Relaxed structures from a DFT study of these cases:
- a 2-atom Mo cluster on graphene
- a single Mo adatom on graphene
- a 3-atom Mo cluster on graphene
- a 4-atom Mo cluster on graphene
- a 5-atom Mo cluster on graphene
- a 6-atom Mo cluster on graphene

They can include metastable forms and reference structures, such as a clean host or a free molecule. Learned potentials proposed many of the starting structures, and made any amorphous part.

A slab (C50Mo, net moment 6 μB), relaxed in r2SCAN+rVV10:
51
Lattice="12.2745 0 0 6.1372 10.63 0 0 0 18.5" pbc="T T F"
C 0 -0.001 1.988
C 2.454 -0.001 1.987
C 4.91 0 1.992
C 7.363 -0.001 1.993
C 1.228 0.707 1.988
C 3.683 0.708 1.99
C 6.138 0.709 1.995
C 8.593 0.707 1.996
C 11.047 0.708 1.994
C 1.227 2.124 1.994
C 3.682 2.125 1.992
C 6.136 2.126 1.999
C 8.589 2.122 2.006
C 11.048 2.122 2.005
C 2.456 2.834 1.994
C 4.909 2.835 1.994
C 7.363 2.833 2.007
C 9.818 2.826 2.02
C 12.278 2.833 2.005
C 2.456 4.251 1.995
C 4.909 4.251 1.993
C 7.36 4.251 2.006
C 12.281 4.25 2.018
C 3.684 4.961 1.993
C 6.136 4.963 1.996
C 8.584 4.963 2.02
C 13.506 4.962 2.005
C 3.683 6.377 1.994
C 6.136 6.378 1.994
C 8.589 6.38 2.006
C 11.048 6.386 2.019
C 13.503 6.379 2.006
C 4.91 7.087 1.992
C 7.365 7.089 1.994
C 9.819 7.091 2.006
C 12.277 7.09 2.005
C 14.731 7.086 1.998
C 4.909 8.504 1.99
C 7.364 8.505 1.988
C 9.819 8.506 1.994
C 12.275 8.506 1.996
C 14.729 8.503 1.994
C 6.138 9.213 1.987
C 8.592 9.214 1.988
C 11.049 9.214 1.994
C 13.504 9.214 1.993
C 15.957 9.212 1.992
C 15.956 10.628 1.994
C 9.814 4.249 2.06
C 11.052 4.965 2.056
Mo 10.408 4.564 4.559

A slab (C50Mo, net moment 5.9 μB), relaxed in r2SCAN+rVV10:
51
Lattice="12.2745 0 0 6.1372 10.63 0 0 0 18.5" pbc="T T F"
C 2.458 0.003 2.005
C 4.91 0 1.996
C 7.364 -0.001 1.995
C 9.818 0.001 2.006
C 12.273 0.007 2.015
C 1.229 0.713 2.002
C 3.684 0.71 1.995
C 6.139 0.709 1.992
C 8.592 0.71 1.997
C 11.046 0.711 2.005
C 1.228 2.128 1.992
C 3.682 2.127 1.989
C 6.137 2.125 1.989
C 8.591 2.126 1.994
C 11.046 2.127 1.996
C 2.456 2.836 1.988
C 4.91 2.835 1.987
C 7.364 2.834 1.99
C 9.819 2.835 1.993
C 12.274 2.836 1.992
C 4.908 4.251 1.989
C 7.364 4.25 1.992
C 9.82 4.251 1.993
C 12.274 4.252 1.99
C 14.728 4.253 1.987
C 3.682 4.96 1.989
C 6.137 4.959 1.993
C 8.593 4.959 1.996
C 11.047 4.96 1.993
C 13.502 4.961 1.99
C 3.681 6.377 1.995
C 6.137 6.373 2.003
C 8.594 6.375 2.006
C 11.046 6.378 1.998
C 13.501 6.378 1.992
C 4.908 7.083 2.006
C 7.366 7.08 2.016
C 9.821 7.086 2.007
C 12.275 7.087 1.996
C 14.729 7.087 1.996
C 9.822 8.504 2.008
C 12.275 8.503 1.996
C 14.728 8.503 1.999
C 17.177 8.501 2.021
C 8.6 9.216 2.021
C 11.049 9.213 2
C 13.502 9.213 1.997
C 15.955 9.213 2.007
C 7.369 8.501 2.054
C 6.133 9.216 2.053
Mo 6.762 8.855 4.557

A slab (C50Mo, net moment 5.9 μB), relaxed in r2SCAN+rVV10:
51
Lattice="12.2745 0 0 6.1372 10.63 0 0 0 18.5" pbc="T T F"
C 2.455 0 1.988
C 4.91 0 1.992
C 7.364 -0.001 1.994
C 9.819 -0.001 1.994
C 1.228 0.707 1.989
C 3.682 0.709 1.991
C 6.137 0.708 1.995
C 8.592 0.707 1.997
C 11.048 0.707 1.994
C 1.229 2.125 1.994
C 3.683 2.126 1.992
C 6.137 2.126 1.998
C 8.59 2.123 2.006
C 11.048 2.122 2.004
C 2.456 2.835 1.994
C 4.91 2.835 1.995
C 7.363 2.834 2.006
C 9.818 2.827 2.019
C 12.278 2.832 2.004
C 12.282 4.25 2.017
C 2.457 4.252 1.996
C 4.909 4.252 1.994
C 7.361 4.252 2.006
C 3.683 4.961 1.994
C 6.135 4.961 1.996
C 8.585 4.963 2.019
C 13.505 4.961 2.005
C 3.683 6.378 1.994
C 6.136 6.378 1.994
C 8.589 6.381 2.005
C 11.049 6.385 2.017
C 13.504 6.379 2.005
C 4.909 7.087 1.992
C 7.363 7.088 1.994
C 9.819 7.09 2.004
C 12.276 7.089 2.005
C 14.73 7.087 1.998
C 4.91 8.504 1.991
C 7.364 8.505 1.989
C 9.819 8.505 1.994
C 12.275 8.506 1.996
C 14.73 8.504 1.995
C 6.137 9.213 1.988
C 8.591 9.213 1.989
C 11.047 9.214 1.994
C 13.502 9.213 1.994
C 15.957 9.212 1.992
C 6.138 10.629 1.989
C 9.815 4.25 2.056
C 11.052 4.964 2.052
Mo 10.405 4.566 4.558

A slab (C50Mo, net moment 6 μB), relaxed in r2SCAN+rVV10:
51
Lattice="12.2745 0 0 6.1372 10.63 0 0 0 18.5" pbc="T T F"
C 2.455 0 2
C 4.909 0 1.994
C 7.364 -0.001 1.994
C 1.229 0.708 2.007
C 3.683 0.709 1.997
C 6.136 0.709 1.995
C 8.59 0.706 2.003
C 11.049 0.7 2.018
C 1.231 2.126 2.007
C 3.683 2.126 1.996
C 6.135 2.126 1.997
C 8.586 2.124 2.013
C 2.457 2.836 1.998
C 4.909 2.835 1.996
C 7.362 2.835 2.003
C 9.814 2.838 2.044
C 12.283 2.838 2.019
C 2.456 4.252 1.996
C 4.91 4.252 1.996
C 7.363 4.253 2.004
C 9.818 4.258 2.012
C 12.277 4.255 2.004
C 3.683 4.961 1.994
C 6.137 4.961 1.998
C 8.59 4.963 2.002
C 11.048 4.964 2.002
C 13.503 4.962 1.994
C 3.682 6.378 1.992
C 6.137 6.378 1.995
C 8.591 6.379 1.995
C 11.047 6.379 1.993
C 13.502 6.379 1.99
C 4.91 7.086 1.993
C 7.364 7.087 1.994
C 9.819 7.088 1.993
C 12.275 7.088 1.99
C 14.729 7.087 1.989
C 4.91 8.503 1.994
C 7.365 8.503 1.995
C 9.819 8.504 1.993
C 12.274 8.504 1.989
C 14.729 8.503 1.989
C 6.138 9.211 1.997
C 8.592 9.212 1.996
C 11.047 9.213 1.992
C 13.502 9.212 1.99
C 15.957 9.211 1.993
C 6.139 10.627 2.006
C 15.956 10.626 2.003
C 11.05 2.124 2.058
Mo 10.59 2.418 4.574

A slab (C50Mo, net moment 5.3 μB), relaxed in PBEsol:
51
Lattice="12.294 0 0 6.147 10.6469 0 0 0 18.5294" pbc="T T F"
C 2.459 0.001 1.999
C 4.917 -0.001 1.991
C 1.233 0.708 2.01
C 3.689 0.71 1.995
C 6.145 0.71 1.994
C 8.6 0.705 2.007
C 11.066 0.695 2.032
C 1.236 2.129 2.015
C 3.689 2.129 1.997
C 6.143 2.128 2.002
C 8.593 2.125 2.032
C 2.462 2.841 2.002
C 4.917 2.84 1.998
C 7.371 2.839 2.018
C 12.308 2.845 2.032
C 2.461 4.26 1.996
C 4.917 4.259 1.999
C 7.373 4.261 2.016
C 9.832 4.273 2.032
C 12.3 4.265 2.008
C 3.689 4.969 1.993
C 6.147 4.968 2.004
C 8.603 4.974 2.018
C 11.066 4.976 2.007
C 13.526 4.971 1.994
C 3.688 6.388 1.99
C 6.147 6.389 1.999
C 8.605 6.392 2.002
C 11.065 6.391 1.992
C 13.524 6.391 1.985
C 4.918 7.097 1.993
C 7.375 7.099 1.998
C 9.834 7.1 1.994
C 12.296 7.099 1.983
C 14.753 7.098 1.984
C 4.918 8.516 1.996
C 7.378 8.517 1.997
C 9.835 8.519 1.991
C 12.294 8.517 1.982
C 14.751 8.516 1.985
C 6.148 9.223 2.001
C 8.607 9.227 1.996
C 11.065 9.227 1.987
C 13.523 9.225 1.983
C 15.981 9.224 1.994
C 6.15 10.641 2.015
C 13.521 10.645 1.992
C 15.979 10.639 2.008
C 11.072 2.125 2.058
C 9.827 2.844 2.064
Mo 10.548 2.433 4.266

A slab (C50Mo, net moment 5.5 μB), relaxed in rev-vdW-DF2:
51
Lattice="12.3195 0 0 6.1598 10.669 0 0 0 18.5679" pbc="T T F"
C 4.927 0 1.996
C 7.391 0 1.997
C 1.235 0.71 2.015
C 3.696 0.711 1.999
C 6.158 0.711 1.998
C 8.62 0.708 2.011
C 11.09 0.699 2.034
C 1.239 2.135 2.016
C 3.698 2.132 1.999
C 6.156 2.133 2.003
C 8.613 2.131 2.032
C 2.468 2.847 2.003
C 4.927 2.846 2
C 7.387 2.845 2.016
C 12.332 2.851 2.034
C 2.465 4.268 1.999
C 4.928 4.268 2
C 7.389 4.268 2.015
C 9.853 4.277 2.033
C 12.324 4.273 2.012
C 3.697 4.979 1.996
C 6.16 4.979 2.005
C 8.621 4.982 2.017
C 11.088 4.985 2.012
C 13.554 4.981 1.998
C 3.695 6.401 1.995
C 6.16 6.402 2.001
C 8.624 6.404 2.005
C 11.088 6.403 1.998
C 13.551 6.404 1.991
C 4.927 7.111 1.998
C 7.392 7.112 2.002
C 9.855 7.114 2
C 12.32 7.115 1.991
C 14.783 7.113 1.991
C 4.928 8.532 2.001
C 7.392 8.534 2.002
C 9.855 8.536 1.997
C 12.32 8.537 1.991
C 14.783 8.534 1.992
C 6.159 9.243 2.005
C 8.623 9.245 2.001
C 11.087 9.246 1.994
C 13.552 9.245 1.991
C 16.015 9.244 2
C 6.163 10.664 2.017
C 8.623 10.668 2.004
C 16.014 10.663 2.013
C 11.094 2.131 2.07
C 9.847 2.849 2.073
Mo 10.662 2.376 4.388

A slab (C50Mo2, net moment 0.1 μB), relaxed in r2SCAN+rVV10:
52
Lattice="12.2745 0 0 6.1372 10.63 0 0 0 18.5" pbc="T T F"
C 2.455 -0.001 1.992
C 4.909 0.001 1.994
C 7.364 -0.001 1.997
C 1.229 0.707 1.995
C 3.683 0.709 1.996
C 6.138 0.709 1.999
C 8.592 0.707 2.002
C 11.048 0.705 1.997
C 1.23 2.123 2.003
C 3.682 2.126 2.002
C 6.137 2.126 2.004
C 8.588 2.123 2.01
C 11.048 2.119 2.004
C 2.457 2.835 2.005
C 4.91 2.835 2.003
C 7.364 2.834 2.008
C 9.817 2.828 2.019
C 12.279 2.83 2.01
C 2.457 4.252 2.007
C 4.909 4.251 2.002
C 7.362 4.252 2.004
C 9.814 4.252 2.034
C 12.281 4.251 2.025
C 3.684 4.962 2.003
C 6.136 4.961 2
C 8.585 4.965 2.006
C 11.049 4.967 2.034
C 13.508 4.964 2.011
C 3.682 6.378 2.001
C 6.136 6.377 1.997
C 8.589 6.379 1.991
C 11.047 6.388 1.992
C 13.503 6.38 1.999
C 4.91 7.087 1.997
C 7.364 7.087 1.991
C 9.82 7.089 1.984
C 12.275 7.09 1.988
C 14.73 7.087 1.998
C 4.909 8.503 1.994
C 7.364 8.504 1.989
C 9.819 8.505 1.984
C 12.273 8.506 1.987
C 14.728 8.504 1.995
C 6.138 9.211 1.991
C 8.592 9.213 1.987
C 11.047 9.214 1.988
C 13.502 9.213 1.992
C 15.957 9.212 1.995
C 6.138 10.627 1.993
C 15.956 10.628 1.998
Mo 10.846 4.168 4.426
Mo 10.374 5.676 5.696

A slab (C50Mo2, net moment 0.2 μB), relaxed in r2SCAN+rVV10:
52
Lattice="12.2745 0 0 6.1372 10.63 0 0 0 18.5" pbc="T T F"
C 0.004 0.003 2.031
C 2.457 0.001 1.985
C 4.909 0 1.988
C 7.362 -0.001 1.996
C 9.813 0 2.009
C 1.237 0.715 1.994
C 3.684 0.71 1.985
C 6.137 0.71 1.993
C 8.589 0.71 2.002
C 11.044 0.714 2.024
C 1.229 2.127 1.991
C 3.682 2.127 1.989
C 6.136 2.127 1.996
C 8.591 2.127 2.004
C 11.046 2.131 2.012
C 2.456 2.836 1.989
C 4.911 2.835 1.995
C 7.365 2.835 2.001
C 9.819 2.837 2.007
C 12.275 2.837 2.001
C 2.454 4.252 1.994
C 4.91 4.252 2
C 7.365 4.251 2.002
C 9.819 4.253 2.003
C 12.273 4.252 1.999
C 3.683 4.96 1.999
C 6.139 4.961 2.002
C 8.592 4.961 2.001
C 11.046 4.962 2.001
C 13.502 4.96 1.996
C 3.68 6.375 2.003
C 6.137 6.376 2.005
C 8.593 6.377 1.997
C 11.047 6.378 1.997
C 13.501 6.377 1.997
C 4.909 7.082 2.01
C 7.367 7.085 1.999
C 9.82 7.087 1.995
C 12.274 7.087 1.996
C 14.729 7.085 2
C 4.905 8.498 2.019
C 7.372 8.498 2.001
C 9.82 8.504 1.989
C 12.273 8.503 1.993
C 14.725 8.502 1.999
C 6.141 9.208 2.031
C 8.595 9.212 1.989
C 11.048 9.214 1.989
C 13.5 9.213 1.995
C 15.951 9.211 2.006
Mo 17.833 10.04 4.423
Mo 7.118 10.311 5.692

A slab (C50Mo2, net moment 1.3 μB), relaxed in r2SCAN+rVV10:
52
Lattice="12.2745 0 0 6.1372 10.63 0 0 0 18.5" pbc="T T F"
C 4.911 -0.001 1.97
C 7.363 0.002 1.988
C 9.817 0 2.007
C 1.231 0.696 2.017
C 3.685 0.703 1.971
C 6.137 0.709 1.974
C 8.589 0.71 1.995
C 11.042 0.704 2.015
C 1.235 2.117 2.032
C 3.689 2.119 1.972
C 6.136 2.127 1.973
C 8.587 2.124 1.987
C 11.034 2.123 2.016
C 2.47 2.821 2.005
C 4.915 2.834 1.977
C 7.364 2.835 1.978
C 9.812 2.835 1.992
C 12.263 2.836 2.03
C 4.917 4.253 2.004
C 7.366 4.252 1.978
C 9.813 4.251 1.97
C 12.255 4.258 2.004
C 3.699 4.967 2.042
C 6.143 4.963 1.993
C 8.591 4.961 1.97
C 11.038 4.964 1.972
C 3.69 6.383 2.031
C 6.141 6.378 2
C 8.592 6.378 1.974
C 11.043 6.382 1.977
C 13.499 6.396 2.042
C 4.913 7.088 2.013
C 7.367 7.086 1.989
C 9.82 7.086 1.973
C 12.271 7.093 2.005
C 14.73 7.096 2.031
C 7.367 8.502 1.996
C 9.821 8.504 1.979
C 12.274 8.51 1.993
C 14.729 8.507 2.013
C 17.184 8.505 2.01
C 6.138 9.21 2.007
C 8.594 9.207 1.988
C 11.046 9.213 1.979
C 13.5 9.216 1.999
C 15.958 9.213 2.01
C 6.135 10.623 2.015
C 8.596 10.624 1.993
C 2.467 4.248 2.076
C 13.493 4.969 2.075
Mo 14.057 4.512 4.268
Mo 13.03 2.741 4.354

A slab (C50Mo2), relaxed in r2SCAN+rVV10:
52
Lattice="12.2745 0 0 6.1372 10.63 0 0 0 18.5" pbc="T T F"
C 9.818 -0.001 1.989
C 1.225 0.707 2.029
C 3.685 0.703 1.984
C 6.139 0.704 1.961
C 8.592 0.707 1.979
C 11.046 0.708 2.01
C 3.692 2.114 2.01
C 6.14 2.121 1.98
C 8.591 2.126 1.995
C 11.044 2.124 2.013
C 4.915 2.82 2.008
C 7.368 2.833 2.003
C 9.819 2.835 2.004
C 12.272 2.833 2.027
C 7.368 4.253 2.028
C 9.82 4.251 2.004
C 12.271 4.253 2.001
C 14.723 4.266 2.005
C 3.673 4.972 2.007
C 8.595 4.962 2.014
C 11.048 4.96 1.994
C 13.498 4.965 1.978
C 6.14 6.38 2.028
C 8.594 6.379 2.01
C 11.047 6.379 1.979
C 13.5 6.383 1.959
C 15.954 6.384 1.981
C 4.911 7.09 2.004
C 7.368 7.088 2.015
C 9.821 7.088 1.989
C 12.273 7.088 1.961
C 14.726 7.09 1.96
C 4.91 8.503 1.997
C 7.364 8.505 2.006
C 9.821 8.504 1.98
C 12.275 8.504 1.956
C 14.729 8.506 1.962
C 6.137 9.212 2.006
C 8.593 9.213 1.997
C 11.048 9.211 1.963
C 13.502 9.213 1.956
C 15.956 9.213 1.98
C 8.591 10.627 2.005
C 11.05 10.626 1.962
C 13.503 10.628 1.962
C 18.409 10.629 2.014
C 13.493 2.121 2.058
C 2.458 2.837 2.114
C 4.907 4.25 2.115
C 6.146 4.966 2.059
Mo 2.795 3.049 4.586
Mo 4.524 4.143 4.582

A slab (C50Mo2, net moment 0.2 μB), relaxed in r2SCAN+rVV10:
52
Lattice="12.2745 0 0 6.1372 10.63 0 0 0 18.5" pbc="T T F"
C 2.458 0.002 1.99
C 4.911 0.001 1.988
C 7.365 0 1.995
C 9.819 0.002 2.005
C 12.274 0.007 2.013
C 1.228 0.711 2
C 3.685 0.71 1.988
C 6.138 0.709 1.993
C 8.592 0.709 2.001
C 11.046 0.711 2.008
C 1.227 2.127 1.998
C 3.683 2.127 1.992
C 6.138 2.126 1.998
C 8.593 2.126 2.002
C 11.047 2.128 2.003
C 2.455 2.834 1.994
C 4.91 2.833 1.996
C 7.365 2.834 2.002
C 9.819 2.835 2.002
C 12.274 2.836 2.001
C 4.909 4.25 2
C 2.454 4.251 1.994
C 7.366 4.25 2.007
C 9.821 4.251 2.001
C 12.275 4.252 1.998
C 3.681 4.958 1.996
C 6.137 4.956 2.009
C 8.594 4.959 2.005
C 11.047 4.961 1.998
C 13.501 4.96 1.994
C 6.133 6.372 2.02
C 8.599 6.373 2.008
C 11.047 6.378 1.992
C 13.501 6.378 1.991
C 15.954 6.376 1.995
C 4.903 7.084 2.004
C 7.367 7.082 2.035
C 9.821 7.086 1.994
C 12.275 7.087 1.989
C 14.727 7.086 1.992
C 7.369 8.508 2.032
C 9.822 8.506 1.987
C 12.275 8.504 1.988
C 14.727 8.503 1.994
C 17.177 8.505 2.011
C 6.133 9.219 2.03
C 8.601 9.219 1.993
C 11.048 9.213 1.985
C 13.501 9.212 1.991
C 15.953 9.214 2.002
Mo 6.773 7.976 4.424
Mo 8.272 8.406 5.72

A slab (C50Mo2, net moment 0.2 μB), relaxed in r2SCAN+rVV10:
52
Lattice="12.2745 0 0 6.1372 10.63 0 0 0 18.5" pbc="T T F"
C 0 0 1.998
C 2.453 0 2.005
C 4.903 -0.001 2.023
C 7.371 0.001 2.033
C 9.822 0.001 1.996
C 1.226 0.709 2.001
C 3.677 0.711 2.011
C 6.135 0.714 2.033
C 8.601 0.713 1.998
C 11.049 0.71 1.994
C 1.227 2.126 2
C 3.681 2.127 2.003
C 6.136 2.136 1.997
C 8.595 2.127 1.987
C 11.048 2.126 1.992
C 2.455 2.835 2.001
C 4.909 2.837 1.995
C 7.365 2.837 1.987
C 9.82 2.835 1.987
C 12.275 2.835 1.996
C 2.455 4.252 1.999
C 4.91 4.254 1.993
C 7.364 4.253 1.987
C 9.819 4.252 1.988
C 12.274 4.252 1.995
C 3.682 4.961 1.997
C 6.137 4.962 1.992
C 8.592 4.961 1.988
C 11.047 4.96 1.992
C 13.502 4.96 1.999
C 3.683 6.377 2
C 6.137 6.379 1.996
C 8.591 6.377 1.992
C 11.046 6.376 1.994
C 13.503 6.376 2.002
C 4.91 7.087 2
C 7.364 7.087 1.996
C 9.818 7.085 1.994
C 12.274 7.083 2
C 14.73 7.085 2.005
C 4.91 8.504 2.001
C 7.364 8.504 1.999
C 9.817 8.502 2
C 12.273 8.498 2.007
C 14.734 8.501 2.012
C 6.137 9.213 1.999
C 8.59 9.213 2.002
C 11.043 9.208 2.007
C 13.505 9.206 2.024
C 15.959 9.212 2.004
Mo 12.617 10.502 4.426
Mo 7.274 1.239 5.695

A slab (C50Mo2, net moment 1.9 μB), relaxed in PBEsol:
52
Lattice="12.294 0 0 6.147 10.6469 0 0 0 18.5294" pbc="T T F"
C 7.373 0.003 1.969
C 9.831 0 1.99
C 1.233 0.69 2.03
C 3.691 0.703 1.974
C 6.146 0.71 1.959
C 8.601 0.711 1.978
C 11.057 0.706 2.012
C 3.698 2.121 1.997
C 6.145 2.131 1.962
C 8.598 2.127 1.974
C 11.046 2.123 2.031
C 4.924 2.839 1.984
C 7.375 2.84 1.963
C 9.826 2.838 1.994
C 4.926 4.262 2.009
C 7.378 4.258 1.963
C 9.827 4.258 1.974
C 6.154 4.972 1.98
C 8.604 4.968 1.959
C 11.052 4.973 1.997
C 3.697 6.391 2.041
C 6.152 6.388 1.983
C 8.606 6.388 1.959
C 11.061 6.394 1.984
C 4.922 7.099 2.002
C 7.381 7.097 1.969
C 9.837 7.097 1.962
C 12.292 7.107 2.009
C 14.751 7.107 2.041
C 4.918 8.518 1.993
C 7.38 8.514 1.978
C 9.836 8.517 1.963
C 12.293 8.525 1.98
C 14.752 8.522 2.002
C 6.149 9.224 1.99
C 8.607 9.22 1.974
C 11.064 9.228 1.963
C 13.521 9.232 1.983
C 15.982 9.228 1.993
C 6.147 10.638 2.012
C 8.609 10.638 1.994
C 11.065 10.646 1.959
C 1.24 2.119 2.081
C 2.478 2.822 2.061
C 12.28 2.843 2.082
C 12.27 4.267 2.061
C 3.711 4.979 2.066
C 13.521 6.413 2.066
C 2.477 4.253 2.156
C 13.51 4.981 2.155
Mo 13.038 2.71 4.24
Mo 14.05 4.468 4.222

A slab (C50Mo2, net moment 1.8 μB), relaxed in rev-vdW-DF2:
52
Lattice="12.3195 0 0 6.1598 10.669 0 0 0 18.5679" pbc="T T F"
C 7.389 0.003 1.978
C 9.852 0 1.999
C 1.236 0.695 2.032
C 3.698 0.704 1.972
C 6.159 0.711 1.964
C 8.62 0.712 1.986
C 11.082 0.708 2.017
C 3.703 2.126 1.988
C 6.157 2.135 1.966
C 8.617 2.132 1.98
C 11.072 2.13 2.033
C 4.933 2.845 1.983
C 7.39 2.846 1.969
C 9.847 2.844 1.995
C 4.935 4.27 2.012
C 7.392 4.267 1.969
C 9.848 4.266 1.973
C 6.166 4.982 1.986
C 8.622 4.979 1.963
C 11.077 4.981 1.988
C 3.704 6.404 2.047
C 6.164 6.402 1.992
C 8.624 6.401 1.964
C 11.084 6.406 1.983
C 4.931 7.114 2.011
C 7.396 7.111 1.978
C 9.858 7.111 1.966
C 12.318 7.12 2.012
C 14.782 7.121 2.047
C 4.928 8.536 2.003
C 7.394 8.532 1.986
C 9.857 8.534 1.969
C 12.319 8.542 1.986
C 14.783 8.539 2.011
C 6.161 9.244 1.999
C 8.626 9.239 1.98
C 11.087 9.247 1.968
C 16.016 9.247 2.003
C 13.55 9.25 1.992
C 6.16 10.662 2.017
C 8.627 10.661 1.995
C 11.088 10.668 1.962
C 1.242 2.125 2.082
C 2.482 2.828 2.051
C 12.307 2.85 2.082
C 12.296 4.275 2.051
C 3.716 4.987 2.072
C 13.549 6.423 2.071
C 2.48 4.261 2.165
C 13.538 4.99 2.165
Mo 13.079 2.739 4.333
Mo 14.091 4.497 4.285

A slab (C50Mo2, net moment 0.7 μB), relaxed in PBEsol:
52
Lattice="12.294 0 0 6.147 10.6469 0 0 0 18.5294" pbc="T T F"
C 0 0 1.992
C 2.454 0.001 2.003
C 4.906 0.006 2.038
C 7.387 0.006 2.036
C 9.84 0.001 2.001
C 1.227 0.711 1.994
C 3.677 0.716 2.014
C 6.147 0.722 2.036
C 8.617 0.716 2.013
C 11.066 0.711 1.993
C 3.685 2.133 2.001
C 6.147 2.143 2.013
C 8.609 2.133 2
C 11.066 2.13 1.992
C 13.522 2.13 1.993
C 2.457 2.84 1.994
C 4.916 2.844 2.001
C 7.378 2.844 2
C 9.837 2.84 1.993
C 12.294 2.839 1.992
C 2.459 4.259 1.992
C 4.918 4.261 1.993
C 7.377 4.261 1.993
C 9.835 4.259 1.992
C 12.294 4.258 1.994
C 3.688 4.968 1.992
C 6.147 4.97 1.992
C 8.606 4.968 1.992
C 11.064 4.966 1.995
C 13.524 4.966 1.995
C 3.69 6.387 1.994
C 6.147 6.388 1.992
C 8.604 6.387 1.996
C 11.063 6.383 2.005
C 13.525 6.384 2.004
C 4.919 7.098 1.993
C 7.375 7.097 1.994
C 9.832 7.094 2.005
C 12.294 7.085 2.016
C 14.756 7.094 2.003
C 4.92 8.517 1.994
C 7.374 8.517 1.995
C 9.824 8.511 2.016
C 12.294 8.505 2.039
C 14.764 8.511 2.014
C 6.147 9.228 1.992
C 8.601 9.226 2.003
C 11.054 9.221 2.038
C 13.534 9.221 2.037
C 15.987 9.226 2.001
Mo 12.309 9.963 4.097
Mo 12.36 10.055 6.037

A slab (C50Mo2, net moment 0.2 μB), relaxed in rev-vdW-DF2:
52
Lattice="12.3195 0 0 6.1598 10.669 0 0 0 18.5679" pbc="T T F"
C 0 0 2.003
C 2.461 0 2.014
C 4.921 -0.001 2.045
C 9.858 0.001 2.002
C 1.231 0.712 2.007
C 3.691 0.714 2.025
C 8.634 0.716 2.004
C 11.089 0.712 1.998
C 1.232 2.134 2.006
C 3.694 2.135 2.012
C 6.159 2.145 2.005
C 8.626 2.135 1.991
C 11.088 2.134 1.995
C 2.464 2.845 2.008
C 4.928 2.848 2.002
C 7.391 2.848 1.991
C 9.857 2.845 1.989
C 12.32 2.845 2
C 2.464 4.268 2.005
C 4.928 4.27 1.998
C 7.391 4.268 1.989
C 9.855 4.268 1.99
C 12.32 4.267 2
C 3.696 4.979 2.003
C 6.159 4.98 1.995
C 8.624 4.979 1.99
C 11.087 4.978 1.995
C 13.552 4.978 2.005
C 3.697 6.401 2.008
C 6.16 6.402 2
C 8.623 6.401 1.995
C 11.086 6.399 1.999
C 13.552 6.399 2.009
C 4.928 7.112 2.007
C 7.391 7.112 2
C 9.854 7.11 1.999
C 12.319 7.109 2.007
C 14.785 7.111 2.015
C 4.928 8.535 2.008
C 7.391 8.535 2.004
C 9.852 8.533 2.006
C 12.317 8.528 2.02
C 14.788 8.532 2.025
C 6.16 9.247 2.005
C 8.621 9.246 2.009
C 11.083 9.241 2.02
C 13.555 9.24 2.045
C 16.017 9.246 2.012
C 7.398 0.002 2.053
C 6.158 0.718 2.053
Mo 12.648 10.522 4.411
Mo 7.228 1.122 5.694

A slab (C50Mo3, net moment 1 μB), relaxed in r2SCAN+rVV10:
53
Lattice="12.2745 0 0 6.1372 10.63 0 0 0 18.5" pbc="T T F"
C 2.451 -0.001 1.982
C 1.226 0.708 1.989
C 3.672 0.706 2.002
C 11.054 0.707 2.001
C 1.23 2.127 2.005
C 3.675 2.13 2.031
C 8.607 2.135 2.019
C 11.061 2.131 2.007
C 2.45 2.837 2.018
C 9.841 2.849 2.002
C 12.282 2.838 2.004
C 2.455 4.254 2.014
C 4.905 4.259 2.028
C 7.367 4.273 1.999
C 9.829 4.263 1.986
C 12.279 4.255 1.998
C 3.679 4.963 2.014
C 6.135 4.968 2.001
C 8.593 4.97 1.971
C 11.051 4.965 1.985
C 13.502 4.96 2.002
C 3.684 6.378 1.997
C 6.138 6.381 1.978
C 8.593 6.383 1.958
C 11.047 6.379 1.975
C 13.502 6.375 1.994
C 4.909 7.086 1.983
C 7.363 7.088 1.962
C 9.817 7.087 1.96
C 12.272 7.08 1.985
C 14.729 7.08 1.996
C 4.913 8.502 1.98
C 7.364 8.504 1.964
C 9.815 8.502 1.961
C 12.27 8.494 1.991
C 14.733 8.493 1.997
C 6.137 9.211 1.974
C 8.587 9.211 1.965
C 11.036 9.206 1.976
C 13.498 9.186 2.003
C 15.961 9.206 1.993
C 6.143 10.629 1.984
C 11.027 10.619 2.003
C 13.498 10.616 2.027
C 15.977 10.62 2.009
C 6.121 0.697 2.065
C 8.604 0.703 2.066
C 6.13 2.132 2.086
C 4.889 2.845 2.05
C 7.368 2.852 2.061
Mo 7.384 0.018 4.262
Mo 6.388 2.021 4.346
Mo 8.642 1.988 4.264

A slab (C50Mo3, net moment 1.3 μB), relaxed in r2SCAN+rVV10:
53
Lattice="12.2745 0 0 6.1372 10.63 0 0 0 18.5" pbc="T T F"
C 6.141 0.711 1.948
C 6.137 2.126 1.948
C 7.365 2.831 1.949
C 2.457 0.026 2.006
C 4.918 0.006 1.965
C 7.367 0 1.953
C 9.818 0.001 1.97
C 12.268 0.006 2.002
C 1.225 0.72 2.005
C 3.689 0.72 1.985
C 8.592 0.709 1.954
C 11.043 0.712 1.981
C 3.684 2.132 1.978
C 8.593 2.124 1.955
C 11.047 2.127 1.983
C 13.501 2.133 1.998
C 2.455 2.838 1.991
C 4.911 2.834 1.964
C 9.82 2.831 1.975
C 12.274 2.836 1.998
C 4.905 4.248 1.978
C 7.364 4.242 1.967
C 9.821 4.245 2.003
C 12.279 4.25 2.014
C 2.455 4.252 1.996
C 6.131 4.949 1.985
C 8.593 4.94 2.002
C 3.679 4.959 1.99
C 11.054 4.955 2.034
C 13.504 4.96 2.012
C 6.115 6.363 2.005
C 13.506 6.376 2.013
C 15.95 6.375 1.997
C 4.898 7.084 2.004
C 7.353 7.076 2.03
C 12.283 7.084 2.032
C 14.728 7.086 1.997
C 12.281 8.507 1.999
C 14.729 8.504 1.981
C 17.176 8.507 2.001
C 6.117 9.224 2.021
C 8.596 9.228 2.04
C 11.065 9.223 1.997
C 13.505 9.214 1.972
C 15.952 9.214 1.98
C 8.589 6.36 2.085
C 11.067 6.367 2.063
C 9.83 7.081 2.117
C 7.353 8.51 2.092
C 9.835 8.516 2.083
Mo 7.295 7.168 4.262
Mo 8.505 9.199 4.275
Mo 9.543 7.234 4.395
